Relaxed structures: CuHg2GaTe4

In CuHg2GaTe4, every Cu atom was replaced by Li or Au. Each began in the structure of CuHg2GaTe4, and the atoms and the lattice relaxed within its symmetry.

CuHg2GaTe4 (I-42m), relaxed in PBEsol (VASP):
{"group": "I-42m", "cell": {"a": 6.209, "c": 12.657}, "sites": [["Cu", "2a", 0, 0, 0], ["Ga", "2b", 0, 0, 0.5], ["Hg", "4d", 0, 0.5, 0.25], ["Te", "8i", 0.2435, 0.2435, 0.8881]]}

AuHg2GaTe4 (I-42m), relaxed in PBEsol (VASP):
{"group": "I-42m", "cell": {"a": 6.337, "c": 12.725}, "sites": [["Au", "2a", 0, 0, 0], ["Ga", "2b", 0, 0, 0.5], ["Hg", "4d", 0, 0.5, 0.25], ["Te", "8i", 0.2461, 0.2461, 0.3839]]}
